Relaxed structures from a DFT study of S on Si's site at the extrinsic stacking fault on (111) in SiC (F-43m)

They can include metastable forms and reference structures, such as a clean host or a free molecule. Learned potentials proposed many of the starting structures, and made any amorphous part.

A guest at one site (C120SSi119), relaxed in r2SCAN:
240
Lattice="9.2414 -5.3355 0 0 10.671 0 0 0 25.1666" pbc="T T T"
Si 4.622 -2.668 -0.002
Si 7.703 -2.668 -0.001
Si 0 0 -0.002
Si 3.081 0 -0.002
Si 6.162 0 -0.002
Si 1.541 2.668 -0.002
Si 4.62 2.667 -0.001
Si 7.701 2.668 -0.002
Si 0.001 5.336 -0.002
Si 3.081 5.336 -0.002
Si 6.161 5.335 -0.002
Si 1.541 8.004 -0.001
C 4.621 -2.668 1.886
C 7.702 -2.668 1.886
C 0.001 0 1.886
C 3.081 0 1.886
C 6.162 0 1.886
C 1.541 2.668 1.886
C 4.621 2.668 1.886
C 7.701 2.668 1.886
C 0 5.336 1.886
C 3.081 5.336 1.886
C 6.161 5.335 1.886
C 1.541 8.004 1.886
Si 6.162 -3.557 2.51
Si 1.541 -0.889 2.51
Si 4.621 -0.889 2.51
Si 7.702 -0.889 2.51
Si 0.001 1.778 2.51
Si 3.081 1.778 2.51
Si 6.161 1.779 2.51
Si 1.541 4.446 2.51
Si 4.621 4.446 2.51
Si 7.702 4.446 2.51
Si 0.001 7.114 2.51
Si 3.081 7.114 2.51
C 6.161 -3.557 4.397
C 1.541 -0.889 4.398
C 4.621 -0.889 4.397
C 7.701 -0.889 4.397
C 0 1.779 4.398
C 3.081 1.779 4.398
C 6.161 1.779 4.397
C 1.541 4.446 4.397
C 4.621 4.446 4.397
C 7.702 4.446 4.397
C 0.001 7.114 4.397
C 3.081 7.114 4.397
Si 7.701 -4.446 5.022
Si 3.081 -1.779 5.022
Si 6.161 -1.778 5.021
Si 1.541 0.889 5.022
Si 4.621 0.889 5.022
Si 7.702 0.889 5.021
Si 0 3.557 5.022
Si 3.081 3.557 5.022
Si 6.162 3.557 5.021
Si 1.541 6.224 5.021
Si 4.621 6.225 5.021
Si 0 8.892 5.022
C 7.701 -4.446 6.91
C 3.081 -1.779 6.91
C 6.16 -1.777 6.909
C 1.541 0.889 6.909
C 4.622 0.89 6.91
C 7.702 0.889 6.908
C 0 3.557 6.91
C 3.082 3.557 6.91
C 6.163 3.558 6.909
C 1.541 6.223 6.909
C 4.621 6.225 6.908
C 0.001 8.892 6.91
Si 7.699 -2.666 7.532
Si 0 0 7.532
Si 3.081 0 7.532
Si 6.162 0.001 7.534
Si 1.541 2.669 7.532
Si 4.624 2.669 7.532
Si 7.702 2.667 7.534
Si -0.001 5.336 7.534
Si 3.082 5.336 7.534
Si 6.161 5.336 7.534
Si 1.541 8 7.532
Si 4.621 8.002 7.534
C 7.697 -2.665 9.418
C 3.082 -0.001 9.419
C 6.163 0.002 9.421
C 9.24 0.001 9.421
C 1.541 2.67 9.419
C 4.625 2.67 9.418
C 7.702 2.666 9.421
C 3.083 5.336 9.421
C 6.16 5.337 9.421
C 9.24 5.335 9.419
C 1.541 7.998 9.418
C 4.621 8.001 9.421
Si 9.236 -3.553 10.04
Si 4.626 -0.892 10.046
Si 3.087 1.782 10.04
Si 7.696 4.443 10.046
Si 1.541 4.452 10.046
Si 1.541 9.775 10.04
Si 6.16 -3.557 10.054
Si 7.701 -0.888 10.055
Si 6.162 1.779 10.055
Si 4.622 4.447 10.055
Si 0 7.113 10.055
Si 3.081 7.113 10.055
C 9.228 -3.549 11.928
C 4.627 -0.893 11.934
C 3.094 1.786 11.929
C 7.696 4.443 11.934
C 1.541 4.453 11.934
C 1.541 9.766 11.929
C 6.159 -3.556 11.952
C 7.699 -0.887 11.952
C 6.164 1.78 11.952
C 4.623 4.448 11.952
C 0 7.111 11.952
C 3.081 7.111 11.952
Si 0.004 0.002 12.521
Si 3.077 0.002 12.522
Si 1.541 2.664 12.522
Si 4.618 -2.664 12.573
Si 7.697 -2.665 12.572
Si 6.157 0.001 12.573
Si 4.625 2.67 12.572
Si 7.705 2.671 12.573
Si 0.001 5.331 12.573
Si 3.08 5.331 12.573
Si 6.166 5.337 12.573
Si 1.541 7.999 12.572
C 3.107 -0.015 14.422
C 1.541 2.697 14.422
C 9.216 5.321 14.422
C 4.613 -2.657 14.465
C 7.702 -2.668 14.466
C 6.148 0.002 14.465
S 1.541 0.889 14.495
C 4.621 2.668 14.467
C 7.71 2.679 14.465
C 0.006 5.323 14.465
C 3.076 5.323 14.465
C 6.175 5.337 14.465
C 1.541 8.004 14.467
Si 7.696 -4.428 15.132
Si 6.156 -1.775 15.11
Si 9.223 -1.783 15.132
Si 4.627 0.908 15.132
Si 7.702 0.889 15.107
Si 3.1 3.553 15.132
Si 6.167 3.56 15.11
Si 1.541 6.218 15.11
Si 4.621 6.225 15.107
Si 0.014 8.878 15.132
Si 3.068 8.878 15.132
C 7.704 -4.444 17.006
C 3.078 -1.777 17.006
C 6.16 -1.778 16.998
C 4.619 0.891 17.006
C 7.702 0.889 16.996
C 0 3.554 17.006
C 3.082 3.554 17.006
C 6.163 3.558 16.998
C 1.541 6.223 16.998
C 4.621 6.225 16.996
C 0.004 8.894 17.006
C 1.541 0.889 17.095
Si 4.619 -2.665 17.629
Si 7.703 -2.668 17.633
Si 0.038 0.022 17.629
Si 3.044 0.022 17.629
Si 6.158 0.001 17.629
Si 1.541 2.625 17.629
Si 4.62 2.667 17.633
Si 7.704 2.671 17.629
Si 0.002 5.332 17.629
Si 3.08 5.332 17.629
Si 6.165 5.337 17.629
Si 1.541 8.004 17.633
C 4.623 -2.669 19.513
C 7.702 -2.668 19.515
C 3.094 -0.007 19.528
C 6.163 -0.001 19.513
C 1.541 2.683 19.528
C 4.621 2.668 19.515
C 7.7 2.667 19.513
C 0.001 5.337 19.513
C 3.081 5.337 19.513
C 6.16 5.334 19.513
C 9.229 5.328 19.528
C 1.541 8.004 19.515
Si 6.162 -3.558 20.14
Si 1.541 -0.883 20.141
Si 4.622 -0.89 20.146
Si 7.703 -0.89 20.14
Si 0.006 1.776 20.141
Si 3.076 1.776 20.141
Si 6.161 1.778 20.14
Si 1.541 4.447 20.146
Si 4.62 4.446 20.14
Si 7.701 4.446 20.146
Si 0 7.115 20.14
Si 3.081 7.115 20.14
C 6.162 -3.558 22.027
C 1.541 -0.89 22.03
C 4.626 -0.892 22.033
C 7.703 -0.889 22.027
C 0 1.779 22.03
C 3.082 1.779 22.03
C 6.161 1.778 22.027
C 4.62 4.446 22.027
C 7.697 4.443 22.033
C 1.541 4.452 22.033
C 0 7.115 22.027
C 3.081 7.115 22.027
Si 7.702 -4.448 22.653
Si 3.082 -1.778 22.653
Si 6.164 -1.78 22.655
Si 1.541 0.889 22.653
Si 4.621 0.888 22.653
Si 7.702 0.889 22.652
Si 0.002 3.557 22.653
Si 3.08 3.557 22.653
Si 6.159 3.556 22.655
Si 1.541 6.227 22.655
Si 4.621 6.225 22.652
Si 0 8.894 22.653
C 7.701 -4.447 24.541
C 3.081 -1.779 24.541
C 6.163 -1.78 24.542
C 1.541 0.889 24.541
C 4.622 0.889 24.541
C 7.702 0.889 24.54
C 0.001 3.557 24.541
C 3.081 3.557 24.541
C 6.16 3.556 24.542
C 1.541 6.227 24.542
C 4.621 6.225 24.54
C 0 8.892 24.541

A guest at one site (C120SSi119), relaxed in r2SCAN:
240
Lattice="9.2414 -5.3355 0 0 10.671 0 0 0 25.1666" pbc="T T T"
C 7.697 -2.671 1.877
C 3.077 -0.002 1.878
C 6.157 -0.003 1.878
C 9.238 -0.003 1.877
C 1.537 2.665 1.878
C 4.618 2.666 1.877
C 7.698 2.665 1.877
C 3.077 5.333 1.878
C 6.157 5.333 1.877
C 9.238 5.333 1.877
C 1.536 8.001 1.877
C 4.616 8.001 1.877
Si 9.237 -3.56 2.506
Si 4.616 -0.892 2.506
Si 7.697 -0.893 2.506
Si 3.077 1.776 2.506
Si 6.157 1.776 2.506
Si 9.237 1.775 2.505
Si 1.536 4.443 2.506
Si 4.617 4.444 2.506
Si 7.697 4.443 2.505
Si 3.076 7.112 2.506
Si 6.156 7.111 2.505
Si 1.536 9.779 2.506
C 9.234 -3.562 4.392
C 4.613 -0.894 4.393
C 7.694 -0.895 4.393
C 3.074 1.774 4.393
C 6.154 1.774 4.393
C 9.234 1.774 4.392
C 1.533 4.442 4.393
C 4.613 4.442 4.393
C 7.694 4.442 4.392
C 3.072 7.11 4.393
C 6.153 7.109 4.392
C 1.533 9.777 4.392
Si 6.153 -1.784 5.021
Si 9.234 -1.784 5.021
Si 1.533 0.885 5.021
Si 4.613 0.884 5.021
Si 7.693 0.883 5.021
Si 3.073 3.552 5.021
Si 6.153 3.552 5.021
Si 9.233 3.552 5.02
Si 1.532 6.22 5.021
Si 4.612 6.221 5.021
Si 7.693 6.22 5.02
Si 3.072 8.888 5.021
C 6.15 -1.786 6.908
C 9.231 -1.785 6.909
C 1.529 0.883 6.908
C 4.61 0.882 6.909
C 7.69 0.881 6.908
C 9.23 3.55 6.906
C 3.069 3.551 6.909
C 6.15 3.551 6.907
C 1.529 6.218 6.908
C 4.608 6.219 6.908
C 7.69 6.219 6.906
C 3.069 8.886 6.909
Si 7.69 -2.675 7.536
Si 3.069 -0.007 7.536
Si 6.149 -0.008 7.536
Si 9.231 -0.008 7.537
Si 1.529 2.661 7.536
Si 4.61 2.661 7.536
Si 7.69 2.659 7.534
Si 3.068 5.329 7.536
Si 6.148 5.33 7.534
Si 9.229 5.328 7.534
Si 1.528 7.997 7.536
Si 4.609 7.997 7.537
C 7.687 -2.677 9.422
C 3.064 -0.008 9.425
C 6.146 -0.01 9.424
C 9.229 -0.01 9.425
C 1.525 2.658 9.425
C 4.607 2.66 9.423
C 7.688 2.655 9.417
C 3.065 5.328 9.424
C 6.144 5.33 9.417
C 9.223 5.325 9.418
C 1.526 7.995 9.422
C 4.606 7.997 9.425
Si 9.224 -3.572 10.057
Si 4.605 -0.896 10.058
Si 7.688 -0.899 10.057
Si 3.067 1.77 10.051
Si 6.149 1.769 10.054
Si 9.228 1.77 10.056
Si 1.527 4.435 10.058
Si 4.607 4.44 10.054
Si 7.681 4.434 10.051
Si 3.066 7.107 10.057
Si 6.147 7.106 10.056
Si 1.518 9.774 10.057
C 9.222 -3.575 11.947
C 7.687 -0.899 11.948
C 6.147 1.767 11.944
C 9.229 1.767 11.95
C 4.604 4.44 11.944
C 7.674 4.431 11.925
C 3.066 7.106 11.948
C 6.145 7.109 11.95
C 1.515 9.774 11.947
C 4.601 -0.892 11.961
C 3.067 1.771 11.951
C 1.529 4.43 11.961
Si 3.044 -0.007 12.548
Si 1.516 2.639 12.548
Si 7.689 -2.679 12.576
Si 6.152 -0.005 12.578
Si 9.228 -0.011 12.575
Si 4.617 2.666 12.57
Si 7.686 2.662 12.574
Si 3.071 5.33 12.578
Si 6.148 5.325 12.574
Si 9.208 5.316 12.615
Si 1.525 7.998 12.576
Si 4.605 7.997 12.575
C 9.129 5.27 14.423
C 4.604 -2.651 14.463
C 7.688 -2.68 14.461
C 3.128 -0.001 14.458
C 6.171 -0.01 14.464
C 7.691 2.634 14.459
C 1.563 2.708 14.458
C 4.635 2.676 14.451
C 0.006 5.312 14.463
C 3.077 5.349 14.464
C 6.127 5.343 14.459
C 1.523 7.997 14.461
Si 6.156 -1.782 15.093
Si 9.209 -1.797 15.102
Si 4.66 0.912 15.105
Si 7.704 0.876 15.089
Si 3.12 3.58 15.105
Si 6.172 3.563 15.079
Si 9.218 3.582 15.063
Si 1.535 6.221 15.093
Si 4.611 6.234 15.089
Si 7.712 6.192 15.063
Si 3.048 8.874 15.102
S 2.035 1.175 15.284
C 7.697 -4.442 16.97
C 3.079 -1.77 16.99
C 6.166 -1.777 16.988
C 1.588 0.917 16.996
C 4.648 0.892 16.994
C 7.711 0.886 16.986
C 0.007 3.551 16.99
C 3.096 3.579 16.994
C 6.168 3.561 16.979
C 1.544 6.228 16.988
C 4.623 6.235 16.986
C 0.001 8.886 16.97
Si 4.628 -2.665 17.612
Si 7.702 -2.676 17.609
Si 3.137 -0.007 17.641
Si 6.181 -0.003 17.618
Si 1.563 2.72 17.641
Si 4.635 2.676 17.614
Si 7.707 2.669 17.602
Si 0.006 5.34 17.612
Si 6.165 5.34 17.602
Si 9.225 5.326 17.555
Si 3.089 5.354 17.618
Si 1.533 8.008 17.609
C 4.625 -2.663 19.5
C 7.706 -2.667 19.497
C 0.018 0.01 19.465
C 3.09 0.004 19.509
C 6.17 0.001 19.504
C 1.549 2.673 19.509
C 4.629 2.672 19.501
C 7.707 2.67 19.493
C 0.006 5.336 19.5
C 3.086 5.343 19.504
C 6.167 5.339 19.493
C 1.544 8.006 19.497
Si 6.166 -3.556 20.126
Si 1.542 -0.887 20.12
Si 4.634 -0.889 20.135
Si 7.708 -0.889 20.129
Si 0.003 1.779 20.12
Si 3.092 1.785 20.134
Si 6.17 1.782 20.127
Si 1.547 4.457 20.135
Si 4.628 4.452 20.127
Si 7.711 4.452 20.111
Si 0.004 7.117 20.126
Si 3.084 7.12 20.129
C 6.164 -3.556 22.013
C 1.542 -0.886 22.009
C 4.625 -0.887 22.018
C 7.705 -0.889 22.016
C 0.004 1.778 22.009
C 3.085 1.781 22.017
C 6.165 1.78 22.014
C 1.544 4.448 22.018
C 4.625 4.449 22.014
C 7.708 4.45 22.003
C 0.003 7.115 22.013
C 3.083 7.117 22.016
Si 7.704 -4.445 22.639
Si 3.082 -1.776 22.642
Si 6.165 -1.778 22.644
Si 1.542 0.89 22.641
Si 4.625 0.891 22.644
Si 7.704 0.89 22.643
Si 0.003 3.557 22.642
Si 3.085 3.56 22.644
Si 6.166 3.56 22.638
Si 1.542 6.228 22.644
Si 4.623 6.227 22.643
Si 0.003 8.894 22.639
C 7.701 -4.447 24.527
C 3.079 -1.778 24.529
C 6.161 -1.779 24.53
C 1.54 0.889 24.528
C 4.621 0.889 24.53
C 7.701 0.888 24.529
C 0 3.555 24.529
C 3.081 3.557 24.53
C 6.162 3.558 24.526
C 1.54 6.225 24.53
C 4.62 6.225 24.529
C 0 8.893 24.527
Si 7.701 -2.669 25.157
Si 3.08 0 25.157
Si 6.161 -0.001 25.158
Si 1.54 2.667 25.157
Si 4.621 2.668 25.157
Si 7.701 2.667 25.156
Si -0.001 5.334 25.157
Si 3.08 5.335 25.158
Si 6.161 5.335 25.156
Si 1.539 8.003 25.157
Si 4.619 8.003 25.157
Si -0.001 10.67 25.156

A guest at one site (C120SSi119), relaxed in r2SCAN:
240
Lattice="9.2414 -5.3355 0 0 10.671 0 0 0 25.1666" pbc="T T T"
C 4.622 -2.668 1.877
C 7.701 -2.668 1.877
C 0.001 0 1.877
C 3.082 0 1.876
C 6.162 0 1.877
C 1.541 2.667 1.877
C 4.622 2.667 1.877
C 7.703 2.668 1.877
C 0.001 5.335 1.878
C 3.082 5.335 1.877
C 6.162 5.335 1.878
C 1.542 8.003 1.877
Si 6.162 -3.558 2.506
Si 1.542 -0.89 2.506
Si 4.622 -0.89 2.505
Si 7.703 -0.89 2.506
Si 0.001 1.778 2.506
Si 3.082 1.778 2.506
Si 6.163 1.778 2.505
Si 1.542 4.445 2.506
Si 4.622 4.445 2.506
Si 7.703 4.446 2.506
Si 0.002 7.114 2.506
Si 3.082 7.113 2.505
C 6.165 -3.56 4.393
C 1.545 -0.891 4.392
C 4.625 -0.892 4.392
C 7.706 -0.891 4.393
C 0.004 1.776 4.393
C 3.085 1.776 4.392
C 6.166 1.776 4.392
C 1.545 4.444 4.393
C 4.625 4.443 4.392
C 7.706 4.444 4.393
C 0.005 7.112 4.392
C 3.085 7.111 4.392
Si 7.706 -4.449 5.021
Si 3.086 -1.781 5.02
Si 6.166 -1.781 5.021
Si 1.545 0.887 5.021
Si 4.626 0.887 5.02
Si 7.707 0.887 5.021
Si 0.005 3.554 5.021
Si 3.086 3.554 5.021
Si 6.166 3.554 5.021
Si 1.546 6.222 5.021
Si 4.626 6.221 5.021
Si 0.005 8.89 5.021
C 7.709 -4.451 6.909
C 3.089 -1.784 6.906
C 6.169 -1.783 6.907
C 1.548 0.885 6.908
C 4.629 0.885 6.906
C 7.711 0.886 6.908
C 0.008 3.553 6.909
C 3.088 3.552 6.909
C 6.169 3.552 6.908
C 1.549 6.22 6.908
C 4.629 6.218 6.908
C 0.008 8.889 6.909
Si 7.709 -2.672 7.536
Si 0.009 -0.005 7.536
Si 3.09 -0.005 7.534
Si 6.171 -0.003 7.534
Si 1.549 2.663 7.536
Si 4.629 2.662 7.536
Si 7.71 2.664 7.537
Si 0.01 5.331 7.536
Si 3.088 5.33 7.537
Si 6.17 5.33 7.536
Si 1.549 7.999 7.536
Si 4.629 7.997 7.534
C 7.712 -2.674 9.423
C 0.013 -0.006 9.425
C 3.095 -0.008 9.418
C 6.175 -0.003 9.417
C 1.552 2.66 9.425
C 4.632 2.661 9.422
C 7.713 2.664 9.425
C 0.013 5.33 9.424
C 3.09 5.328 9.425
C 6.172 5.328 9.424
C 1.552 7.997 9.422
C 4.631 7.993 9.417
Si 1.559 -0.895 10.057
Si 4.638 -0.899 10.051
Si 7.712 -0.893 10.054
Si 0.011 1.772 10.051
Si 3.095 1.766 10.057
Si 6.172 1.773 10.056
Si 1.551 4.437 10.058
Si 4.631 4.439 10.057
Si 7.714 4.442 10.058
Si 0.012 7.109 10.057
Si 3.091 7.108 10.056
Si 6.17 7.107 10.054
C 1.563 -0.895 11.947
C 4.645 -0.903 11.925
C 7.715 -0.893 11.944
C 3.097 1.762 11.947
C 6.174 1.775 11.95
C 4.632 4.439 11.948
C 0.012 7.109 11.948
C 3.09 7.105 11.95
C 6.172 7.104 11.944
C 0.011 1.773 11.951
C 1.549 4.432 11.961
C 7.718 4.446 11.961
Si 0.034 -0.005 12.548
Si 1.562 2.642 12.548
Si 4.633 -2.672 12.573
Si 7.702 -2.668 12.57
Si 3.111 -0.018 12.615
Si 6.171 -0.008 12.573
Si 4.63 2.659 12.575
Si 7.714 2.664 12.575
Si 0.006 5.332 12.578
Si 3.091 5.326 12.575
Si 6.167 5.332 12.578
Si 1.552 8 12.575
C 3.19 -0.063 14.423
C 7.684 -2.658 14.451
C 6.192 0.01 14.459
C 1.514 2.711 14.457
C 4.632 2.658 14.461
C 7.716 2.687 14.463
C 3.072 5.314 14.463
C 6.148 5.327 14.463
C 9.192 5.337 14.457
C 0.001 5.351 14.463
C 1.555 7.999 14.461
C 4.628 7.972 14.459
Si 7.659 -4.422 15.105
Si 3.101 -1.751 15.063
Si 6.147 -1.77 15.079
Si 9.199 -1.754 15.105
Si 4.607 0.858 15.063
Si 7.708 0.9 15.089
Si 3.11 3.54 15.102
Si 6.163 3.556 15.093
Si 1.543 6.224 15.092
Si 4.615 6.213 15.089
Si 0.03 8.876 15.102
S 1.042 1.177 15.284
C 6.151 -1.773 16.979
C 9.223 -1.754 16.994
C 1.49 0.919 16.996
C 4.623 0.895 16.97
C 7.696 0.901 16.986
C 3.071 3.553 16.99
C 6.154 3.56 16.988
C 9.24 3.568 16.99
C 1.534 6.23 16.988
C 4.608 6.223 16.986
C 7.671 6.229 16.994
C 3.077 8.888 16.97
Si 7.684 -2.658 17.614
Si 3.095 -0.008 17.555
Si 6.154 0.006 17.602
Si 9.231 0.021 17.618
Si 1.515 2.722 17.641
Si 4.617 2.661 17.609
Si 7.692 2.673 17.612
Si 3.072 5.342 17.612
Si 6.138 5.335 17.618
Si 9.182 5.331 17.641
Si 1.544 8.01 17.609
Si 4.612 8.006 17.602
C 9.23 -5.329 19.509
C 4.612 -2.663 19.493
C 7.691 -2.662 19.501
C 3.06 0.012 19.465
C 6.153 0.006 19.493
C 9.233 0.009 19.504
C 1.529 2.675 19.509
C 4.613 2.671 19.497
C 7.695 2.674 19.5
C 3.072 5.338 19.5
C 6.149 5.339 19.504
C 1.534 8.008 19.497
Si 9.227 -3.548 20.134
Si 1.536 -0.885 20.12
Si 4.608 -0.882 20.111
Si 7.691 -0.882 20.127
Si 3.075 1.781 20.12
Si 6.154 1.782 20.125
Si 9.235 1.786 20.129
Si 4.611 4.448 20.129
Si 7.686 4.448 20.135
Si 1.531 4.459 20.135
Si 3.074 7.119 20.125
Si 6.15 7.119 20.127
C 6.154 -3.553 22.014
C 9.234 -3.553 22.017
C 1.536 -0.884 22.009
C 4.611 -0.883 22.003
C 7.695 -0.885 22.014
C 3.074 1.78 22.009
C 6.156 1.782 22.013
C 9.237 1.784 22.016
C 4.614 4.448 22.016
C 1.534 4.45 22.018
C 7.695 4.45 22.018
C 3.075 7.117 22.013
Si 7.694 -4.442 22.644
Si 3.075 -1.775 22.639
Si 6.153 -1.774 22.638
Si 9.234 -1.774 22.644
Si 1.536 0.892 22.641
Si 4.615 0.892 22.639
Si 7.696 0.893 22.642
Si 3.075 3.559 22.642
Si 6.155 3.559 22.644
Si 9.238 3.561 22.642
Si 1.536 6.23 22.644
Si 4.615 6.227 22.642
C 7.698 -4.444 24.53
C 3.078 -1.776 24.527
C 6.157 -1.776 24.526
C 9.238 -1.776 24.53
C 1.538 0.891 24.528
C 4.618 0.891 24.527
C 7.699 0.891 24.529
C 3.078 3.557 24.529
C 6.158 3.558 24.53
C 9.24 3.56 24.529
C 1.538 6.227 24.53
C 4.618 6.226 24.529
Si 9.24 -5.334 25.157
Si 4.618 -2.666 25.156
Si 7.698 -2.666 25.157
Si 3.079 0.001 25.156
Si 6.159 0.002 25.156
Si 9.24 0.002 25.158
Si 1.538 2.669 25.157
Si 4.619 2.668 25.157
Si 7.7 2.669 25.157
Si 3.079 5.336 25.157
Si 6.159 5.337 25.158
Si 1.539 8.005 25.157

A guest at one site (C120SSi119), relaxed in r2SCAN:
240
Lattice="9.2414 -5.3355 0 0 10.671 0 0 0 25.1666" pbc="T T T"
C 7.7 -2.668 1.88
C 0.001 0 1.878
C 3.081 -0.001 1.879
C 6.16 0 1.878
C 9.24 0 1.88
C 1.54 2.667 1.879
C 4.621 2.667 1.879
C 7.703 2.668 1.88
C 3.081 5.334 1.878
C 6.162 5.336 1.88
C 1.54 8.001 1.88
C 4.621 8.001 1.88
Si 6.161 -3.558 2.507
Si 9.24 -3.557 2.502
Si 4.621 -0.892 2.502
Si 7.699 -0.889 2.504
Si 3.081 1.778 2.503
Si 6.163 1.779 2.502
Si 1.539 4.447 2.502
Si 4.622 4.447 2.502
Si 7.703 4.447 2.504
Si 0 7.113 2.507
Si 3.081 7.111 2.504
Si 1.54 9.779 2.502
C 6.161 -3.558 4.397
C 9.238 -3.556 4.389
C 4.621 -0.893 4.389
C 7.697 -0.888 4.391
C 3.081 1.778 4.391
C 6.164 1.78 4.389
C 1.537 4.448 4.389
C 4.624 4.448 4.389
C 7.705 4.448 4.391
C 0 7.113 4.397
C 3.081 7.109 4.391
C 1.54 9.778 4.389
Si 7.701 -4.447 5.022
Si 6.161 -1.779 5.022
Si 9.237 -1.776 5.011
Si 1.534 0.885 5.006
Si 4.627 0.885 5.006
Si 7.701 0.889 5.022
Si 3.081 3.563 5.006
Si 6.166 3.559 5.011
Si 1.54 6.224 5.022
Si 4.621 6.224 5.022
Si 0 8.892 5.022
Si 3.081 8.886 5.011
C 6.163 -1.781 6.914
C 9.237 -1.776 6.896
C 1.527 0.881 6.89
C 4.634 0.881 6.89
C 7.704 0.888 6.914
C 3.081 3.572 6.89
C 6.166 3.559 6.896
C 9.239 3.555 6.914
C 1.54 6.227 6.914
C 4.621 6.227 6.914
C 7.699 6.223 6.914
C 3.081 8.887 6.896
Si 4.62 -2.664 7.536
Si 7.705 -2.67 7.536
Si 3.081 0.005 7.485
Si 6.166 -0.003 7.534
Si 1.545 2.665 7.485
Si 4.616 2.664 7.485
Si 7.697 2.666 7.536
Si 0.004 5.332 7.536
Si 3.081 5.34 7.534
Si 6.158 5.332 7.536
Si 9.237 5.332 7.534
Si 1.541 8.007 7.536
C 4.615 -2.655 9.428
C 7.715 -2.67 9.428
C 0 0 9.43
C 3.081 -0.03 9.386
C 6.161 0 9.43
C 1.515 2.682 9.386
C 4.646 2.682 9.386
C 7.687 2.665 9.428
C 0.009 5.324 9.428
C 3.081 5.335 9.43
C 6.152 5.324 9.428
C 1.546 8.016 9.428
S 3.081 1.778 9.471
Si 6.161 -3.558 10.068
Si 9.235 -3.576 10.094
Si 4.64 -0.886 10.094
Si 7.707 -0.893 10.073
Si 6.168 1.759 10.094
Si 7.695 4.442 10.073
Si 1.553 4.461 10.094
Si 4.608 4.461 10.094
Si 0 7.113 10.068
Si 3.081 7.12 10.073
Si 1.521 9.785 10.094
C 6.161 -3.557 11.958
C 1.539 -0.887 11.968
C 4.622 -0.887 11.968
C 7.703 -0.891 11.961
C 0.002 1.776 11.968
C 6.159 1.776 11.969
C 1.544 4.445 11.969
C 4.618 4.445 11.969
C 7.7 4.445 11.961
C 0 7.113 11.958
C 3.081 7.115 11.961
C 3.081 1.778 12.053
Si 4.62 -2.665 12.591
Si 7.705 -2.669 12.591
Si 0.001 0 12.596
Si 3.081 0.041 12.59
Si 6.161 0 12.596
Si 1.576 2.647 12.59
Si 4.585 2.647 12.591
Si 7.698 2.666 12.591
Si 0.003 5.332 12.591
Si 3.081 5.334 12.596
Si 6.158 5.332 12.591
Si 1.541 8.006 12.591
C 7.7 -2.667 14.475
C 0 0 14.477
C 3.081 -0.014 14.489
C 6.161 0 14.477
C 9.24 0 14.475
C 1.529 2.674 14.489
C 4.633 2.674 14.489
C 7.703 2.668 14.475
C 3.081 5.335 14.477
C 6.163 5.336 14.475
C 1.541 8.001 14.475
C 4.621 8.001 14.475
Si 7.702 -4.446 15.107
Si 6.16 -1.779 15.107
Si 1.545 0.891 15.108
Si 4.616 0.891 15.108
Si 7.701 0.89 15.107
Si -0.001 3.557 15.112
Si 3.081 3.551 15.108
Si 6.162 3.557 15.112
Si 1.54 6.223 15.107
Si 4.621 6.223 15.107
Si 0.001 8.892 15.107
Si 3.081 8.891 15.112
C 7.702 -4.445 16.999
C 6.16 -1.779 16.999
C 9.237 -1.776 17.004
C 1.54 0.888 17.001
C 4.621 0.888 17.001
C 7.701 0.89 16.999
C 3.081 3.557 17.001
C 6.166 3.559 17.004
C 1.539 6.223 16.999
C 4.622 6.223 16.999
C 0.002 8.892 16.999
C 3.081 8.887 17.004
Si 7.7 -2.667 17.625
Si 0.001 0 17.623
Si 3.081 -0.002 17.622
Si 6.16 0 17.623
Si 9.24 0 17.625
Si 1.539 2.668 17.622
Si 4.622 2.668 17.622
Si 7.703 2.668 17.625
Si 3.081 5.334 17.623
Si 6.163 5.335 17.625
Si 1.541 8.001 17.625
Si 4.62 8.001 17.625
C 4.621 -2.669 19.511
C 7.7 -2.669 19.511
C 0 -0.001 19.51
C 3.081 -0.001 19.51
C 6.161 -0.001 19.51
C 1.54 2.667 19.51
C 4.621 2.667 19.51
C 7.702 2.667 19.511
C 0 5.336 19.511
C 3.081 5.335 19.51
C 6.161 5.336 19.511
C 1.54 8.002 19.511
Si 6.161 -3.558 20.136
Si 1.54 -0.89 20.135
Si 4.621 -0.89 20.135
Si 7.701 -0.89 20.135
Si 0 1.778 20.135
Si 3.081 1.778 20.134
Si 6.161 1.778 20.135
Si 1.54 4.446 20.135
Si 4.621 4.446 20.135
Si 7.701 4.446 20.135
Si 0 7.113 20.136
Si 3.081 7.113 20.135
C 6.161 -3.558 22.023
C 1.54 -0.89 22.022
C 4.621 -0.89 22.022
C 7.701 -0.89 22.022
C 0 1.778 22.022
C 3.081 1.778 22.021
C 6.161 1.778 22.022
C 1.54 4.446 22.022
C 4.621 4.446 22.022
C 7.701 4.446 22.022
C 0 7.113 22.023
C 3.081 7.113 22.022
Si 7.701 -4.447 22.647
Si 3.081 -1.779 22.647
Si 6.161 -1.779 22.647
Si 1.541 0.889 22.646
Si 4.621 0.889 22.646
Si 7.701 0.889 22.647
Si 0 3.556 22.647
Si 3.081 3.556 22.646
Si 6.161 3.556 22.647
Si 1.54 6.224 22.647
Si 4.621 6.224 22.647
Si 0 8.892 22.647
C 7.702 -4.447 24.534
C 3.081 -1.78 24.534
C 6.161 -1.779 24.534
C 1.541 0.889 24.534
C 4.621 0.889 24.534
C 7.701 0.889 24.534
C 0 3.557 24.534
C 3.081 3.556 24.534
C 6.161 3.557 24.534
C 1.54 6.224 24.534
C 4.621 6.224 24.534
C 0.001 8.892 24.534
Si 7.701 -2.668 25.159
Si 0.001 0 25.158
Si 3.081 -0.001 25.158
Si 6.161 0 25.158
Si 1.54 2.667 25.158
Si 4.621 2.667 25.158
Si 7.702 2.667 25.159
Si 0 5.335 25.159
Si 3.081 5.334 25.158
Si 6.162 5.335 25.159
Si 1.54 8.002 25.159
Si 4.621 8.002 25.159
